Relaxed surfaces of TaSe2 (P-6m2)

Miller indices refer to the conventional cell with roughly a = 3.5 Å, c = 26.9 Å. A slab's termination, or an adsorbate's site, needn't be the most stable one. Unless it was free, the lattice is the bulk crystal's, which may come from another functional.

A (0001) slab (8 Se and 4 Ta atoms, net moment 3 μB), relaxed in r2SCAN+rVV10 with the first 6 atoms held:
12
Lattice="3.4553 0 0 -1.7276 2.9923 0 0 0 37.6501" pbc="T T F"
Se 1.728 0.997 13.9
Ta 0 0 15.561
Se 1.728 0.997 17.23
Se 0 0 20.384
Ta 0 1.995 22.05
Se 0 0 23.716
Se 0 1.995 7.447
Ta 0 0 9.117
Se 0 1.995 10.776
Se 1.728 0.997 26.878
Ta 0 0 28.541
Se 1.728 0.997 30.208
